Relaxed surfaces of Sn2InSb (Pmmn)

Miller indices refer to the conventional cell with roughly a = 9.2 Å, b = 4.6 Å, c = 6.5 Å. A slab's termination, or an adsorbate's site, needn't be the most stable one. Unless it was free, the lattice is the bulk crystal's, which may come from another functional.

A (001) slab (8 In, 8 Sb and 16 Sn atoms), relaxed in r2SCAN+rVV10:
32
Lattice="9.2596 0 0 0 9.2187 0 0 0 25.9976" pbc="T T F"
Sb 6.946 6.645 7.145
Sb 6.946 0.358 7.204
In 2.316 6.73 7.706
In 2.316 0.36 7.86
Sn 4.746 5.83 8.76
Sn 9.145 5.83 8.76
Sn 4.806 1.077 8.936
Sn 9.086 1.077 8.936
Sn 4.875 3.516 10.405
Sn 9.016 3.516 10.405
Sn 4.689 7.992 10.63
Sn 9.202 7.992 10.63
Sb 2.316 3.454 11.736
Sb 2.316 8.049 12.157
In 6.946 3.607 12.343
In 6.946 7.936 12.34
In 2.316 1.281 13.591
In 2.316 5.61 13.589
Sb 6.946 1.168 13.774
Sb 6.946 5.763 14.195
Sn 0.059 1.225 15.302
Sn 4.572 1.225 15.302
Sn 0.246 5.7 15.527
Sn 4.386 5.7 15.527
Sn 0.176 8.14 16.996
Sn 4.456 8.14 16.996
Sn 0.116 3.387 17.172
Sn 4.516 3.387 17.172
In 6.946 8.857 18.071
In 6.946 2.487 18.225
Sb 2.316 8.859 18.728
Sb 2.316 2.571 18.787

A (101) slab (12 In, 12 Sb and 24 Sn atoms), relaxed in r2SCAN+rVV10:
48
Lattice="9.2187 0 0 0 11.3442 0 0 0 29.1487" pbc="T T F"
Sn 1.917 7.693 7.007
Sn 4.965 7.705 6.96
Sn 3.462 3.612 7.937
In 1.366 10.335 7.95
In 5.538 10.335 7.935
Sb 8.063 0.386 8.576
Sb 3.454 0.804 8.701
Sn 8.069 3.215 9.032
Sb 5.729 7.064 9.686
Sb 1.204 7.061 9.75
Sn 1.384 4.205 9.855
Sn 5.54 4.208 9.855
In 8.055 7.956 11.048
In 3.49 7.935 11.175
Sn 3.452 10.796 11.244
Sn 8.083 10.785 11.298
Sn 1.173 0.542 12.541
Sn 5.755 0.513 12.516
In 5.758 3.332 12.575
In 1.181 3.366 12.579
Sn 8.019 7.167 13.773
Sb 8.072 4.319 13.903
Sb 3.477 4.361 13.947
Sn 3.524 7.204 13.885
Sn 1.13 7.96 15.165
Sb 1.149 10.805 15.174
Sb 5.772 10.812 15.161
Sn 5.807 7.973 15.371
In 3.46 0.444 16.524
In 8.071 0.447 16.533
Sn 3.438 3.269 16.572
Sn 8.107 3.271 16.554
Sn 5.776 4.31 17.796
Sn 1.159 4.435 17.8
In 1.132 7.3 17.881
In 5.786 7.116 18.082
Sn 3.751 10.908 19.242
Sn 7.786 10.908 19.252
Sb 3.418 8.061 19.361
Sb 8.115 8.061 19.423
Sn 1.16 0.394 19.934
Sb 1.166 3.174 20.389
Sb 5.777 3.283 20.466
Sn 5.767 0.419 21.175
In 3.434 4.83 21.151
In 8.12 4.827 21.162
Sn 2.712 7.411 22.105
Sn 8.861 7.395 22.149

A (100) slab (4 In, 4 Sb and 8 Sn atoms), relaxed in r2SCAN+rVV10 with the first 8 atoms held:
16
Lattice="4.6093 0 0 0 6.5538 0 0 0 30.6301" pbc="T T F"
Sn 3.457 5.734 11.8
Sn 1.152 0.82 11.972
In 1.152 2.552 14.201
Sb 3.457 4.21 14.201
Sn 1.152 0.82 16.43
Sn 3.457 5.734 16.601
Sb 1.152 2.343 18.83
In 3.457 4.002 18.83
Sn 1.152 1.072 6.919
Sn 3.457 6.133 7.784
Sb 1.152 2.296 9.548
In 3.457 3.967 9.546
Sn 3.457 5.668 21.122
Sn 1.152 0.776 21.214
In 1.152 3.029 22.919
Sb 3.457 4.468 23.721

A (011) slab (6 In, 6 Sb and 12 Sn atoms), relaxed in r2SCAN+rVV10:
24
Lattice="8.0124 0 0 0 9.2596 0 0 0 22.9315" pbc="T T F"
Sb 1.354 2.315 6.846
Sn 5.308 0.109 7.11
Sn 5.308 4.521 7.11
In 1.198 6.945 7.786
Sn 2.638 0.105 8.065
In 6.852 2.315 8.135
Sn 2.638 4.525 8.065
Sb 6.393 6.945 8.159
Sn 2.711 0.083 10.954
Sb 6.871 2.315 11.035
Sn 2.711 4.547 10.954
In 6.597 6.945 11.041
In 4.182 2.315 11.891
Sb 3.908 6.945 11.896
Sn 0.056 4.713 11.977
Sn 0.056 9.177 11.977
Sb 4.386 2.315 14.773
In 3.927 6.945 14.796
Sn 0.129 4.735 14.866
Sn 0.129 9.155 14.866
In 1.569 2.315 15.145
Sn 5.471 4.739 15.822
Sn 5.471 9.15 15.822
Sb 1.412 6.945 16.086

A (301) slab (8 In, 8 Sb and 16 Sn atoms), relaxed in r2SCAN+rVV10 with the first 10 atoms held:
32
Lattice="4.6093 0 0 0 21.7327 0 0 0 25.4808" pbc="T T F"
In 1.152 19.11 11.447
Sn 1.152 2.689 11.485
Sn 3.457 15.036 12.183
Sb 3.457 20.61 12.154
Sn 1.152 16.593 12.726
Sb 1.152 11.02 12.755
Sn 3.457 7.208 13.423
In 3.457 12.52 13.461
In 1.152 3.306 14.24
Sn 1.152 8.619 14.278
Sb 1.152 20.731 6.913
Sn 3.457 17.138 7.501
In 3.457 21.648 8.221
Sn 1.152 18.453 8.662
Sb 3.457 14.841 9.302
In 1.152 13.193 9.366
Sb 1.152 4.859 9.668
Sn 3.457 8.806 9.693
Sn 1.152 10.424 9.93
Sn 3.457 1.283 10.685
In 3.457 6.124 10.72
Sb 3.457 4.814 14.941
Sn 3.457 21.288 14.99
In 3.457 18.51 15.534
Sb 1.152 16.819 15.586
Sn 1.152 0.955 15.868
Sn 3.457 13.167 16.235
In 1.152 9.751 16.957
Sn 1.152 14.511 17.351
Sn 1.152 6.933 17.5
Sn 3.457 5.254 17.761
Sb 3.457 10.963 18.021
